Relaxed structures: Al0.125Ga0.875As/Al0.125Ga0.875As0.1875P0.8125 on GaAs(001)

Each layer is strained to the substrate's lattice, and an alloy is one quasirandom cell.

Bulk Al0.125Ga0.875As0.1875P0.8125, strained in its (001) plane (2 Al, 3 As, 14 Ga and 13 P atoms), relaxed in r2SCAN+rVV10:
32
Lattice="7.9917 0 0 0 7.9917 0 0 0 10.6402" pbc="T T T"
Ga 3.997 3.997 0.642
Ga 3.997 7.99 0.642
Ga 0 4.039 0.693
Al 0.001 7.949 0.7
P 2.02 4.001 1.984
P 5.973 4.003 1.983
P 2.022 7.986 1.983
P 5.971 7.984 1.982
Ga 2.047 1.999 3.293
Ga 5.944 1.999 3.292
Al 2.055 5.994 3.298
Ga 5.937 5.993 3.304
As 0.001 5.993 4.649
As -0.001 1.998 4.652
P 3.996 1.999 4.658
P 3.995 5.992 4.658
Ga 3.997 4.002 5.978
Ga 3.997 7.985 5.978
Ga 7.99 3.996 6.055
Ga 7.99 7.991 6.054
P 2.019 4.002 7.326
P 5.972 4.001 7.327
P 2.018 7.986 7.327
P 5.973 7.987 7.328
Ga 2.048 2 8.623
Ga 5.943 2 8.623
Ga 2.008 5.993 8.655
Ga 5.984 5.993 8.655
P 3.997 1.998 9.975
As 7.99 1.997 9.978
P 0 5.995 9.976
P 3.996 5.993 9.974

A superlattice of the two layers (8 Al, 29 As, 40 Ga and 19 P atoms), relaxed in r2SCAN:
96
Lattice="7.9917 0 0 0 7.9917 0 0 0 32.9179" pbc="T T T"
Ga 3.995 0.003 0.675
Ga 3.996 3.993 0.674
Ga 7.99 3.997 0.733
Al 7.988 7.987 0.737
As 2.011 0.002 2.116
As 5.977 0.005 2.118
As 2.012 3.994 2.117
As 5.977 3.991 2.118
Ga 2.008 1.998 3.533
Al 5.982 1.997 3.53
Ga 2.01 5.994 3.527
Ga 5.981 5.993 3.524
As 7.989 1.998 4.93
As 0 5.994 4.927
As 3.996 5.993 4.95
As 3.997 1.999 4.951
Ga 0.001 0 6.345
Ga 0.001 3.997 6.345
Ga 3.994 0 6.358
Ga 3.994 3.996 6.358
As 5.996 0 7.763
As 1.996 3.997 7.763
As 5.995 3.996 7.761
As 1.995 7.991 7.764
Ga 1.997 1.999 9.173
Ga 5.995 1.999 9.173
Ga 1.997 5.992 9.173
Ga 5.995 5.992 9.174
As 0 1.995 10.586
As 3.996 1.998 10.586
As 0.001 5.995 10.584
As 3.995 5.994 10.586
Ga 0 3.997 11.991
Ga 3.996 3.997 11.998
Al 0 7.989 11.995
Ga 3.995 7.991 12.001
As 1.993 0 13.409
As 5.999 0.002 13.408
As 1.995 3.994 13.408
As 5.997 3.993 13.407
Ga 1.992 1.999 14.826
Al 6.002 1.998 14.819
Ga 1.995 5.991 14.819
Ga 5.998 5.991 14.817
As 4.001 2 16.215
As 7.988 1.994 16.243
As 0.001 5.997 16.244
As 3.997 5.992 16.218
Ga 3.996 0.002 17.623
Ga 3.995 3.993 17.626
Al 0.003 0.003 17.663
Ga 0.001 3.995 17.655
P 2.017 0.001 18.956
P 5.976 0.001 18.953
P 2.015 3.994 18.957
P 5.978 3.994 18.954
Ga 2.048 1.999 20.272
Ga 5.943 1.998 20.271
Al 2.047 5.994 20.262
Ga 5.946 5.993 20.268
As -0.001 1.998 21.628
P 3.996 1.999 21.634
As 0.002 5.994 21.621
P 3.995 5.993 21.616
Ga 3.997 4.006 22.946
Ga 3.997 7.982 22.946
Ga 7.99 3.997 23.026
Ga 7.99 7.99 23.025
P 2.019 4.003 24.295
P 5.972 4.002 24.296
P 2.018 7.985 24.296
P 5.973 7.986 24.297
Ga 2.047 2 25.592
Ga 5.944 2 25.591
Ga 2.007 5.993 25.623
Ga 5.985 5.993 25.623
P 3.997 1.998 26.94
As 7.99 1.996 26.948
P 0 5.996 26.944
P 3.996 5.994 26.938
Ga 3.997 3.998 28.245
Ga 3.997 7.989 28.246
Ga 0 4.04 28.302
Al 0.001 7.948 28.308
P 2.024 4.003 29.588
P 5.97 4.005 29.587
P 2.024 7.984 29.588
P 5.97 7.983 29.587
Ga 2.048 2 30.892
Ga 5.943 2 30.891
Al 2.059 5.992 30.904
Ga 5.932 5.992 30.911
P 3.996 1.999 32.259
As 7.991 1.995 32.255
As 0.004 5.995 32.25
P 3.994 5.993 32.278
